Relaxed surfaces of Sn2SSe3 (Pmmn)

Miller indices refer to the conventional cell with roughly a = 4.0 Å, b = 3.9 Å, c = 23.2 Å. A slab's termination, or an adsorbate's site, needn't be the most stable one. Unless it was free, the lattice is the bulk crystal's, which may come from another functional.

A (001) slab (2 S, 6 Se and 4 Sn atoms), relaxed in r2SCAN+rVV10:
12
Lattice="3.8646 0 0 0 3.9152 0 0 0 34.3208" pbc="T T F"
Se 0.966 2.936 7.145
Sn 2.898 2.936 8.793
Se 2.898 0.979 10.428
Se 0.966 2.936 12.919
Sn 0.966 0.979 14.549
S 2.898 0.979 16.034
S 0.966 2.936 18.287
Sn 2.898 2.936 19.772
Se 2.898 0.979 21.402
Se 0.966 2.936 23.893
Sn 0.966 0.979 25.528
Se 2.898 0.979 27.176

A (001) slab (4 S, 12 Se and 8 Sn atoms), relaxed in r2SCAN+rVV10 with the first 12 atoms held:
24
Lattice="3.8646 0 0 0 3.9152 0 0 0 56.8551" pbc="T T F"
S 0.966 2.936 18.284
Sn 2.898 2.936 19.769
Se 2.898 0.979 21.402
Se 0.966 2.936 23.888
Sn 0.966 0.979 25.526
Se 2.898 0.979 27.181
Se 0.966 2.936 29.674
Sn 2.898 2.936 31.329
Se 2.898 0.979 32.967
Se 0.966 2.936 35.453
Sn 0.966 0.979 37.086
S 2.898 0.979 38.571
Se 0.966 2.936 7.145
Sn 2.898 2.936 8.793
Se 2.898 0.979 10.428
Se 0.966 2.936 12.919
Sn 0.966 0.979 14.549
S 2.898 0.979 16.034
S 0.966 2.936 40.821
Sn 2.898 2.936 42.307
Se 2.898 0.979 43.936
Se 0.966 2.936 46.427
Sn 0.966 0.979 48.062
Se 2.898 0.979 49.71
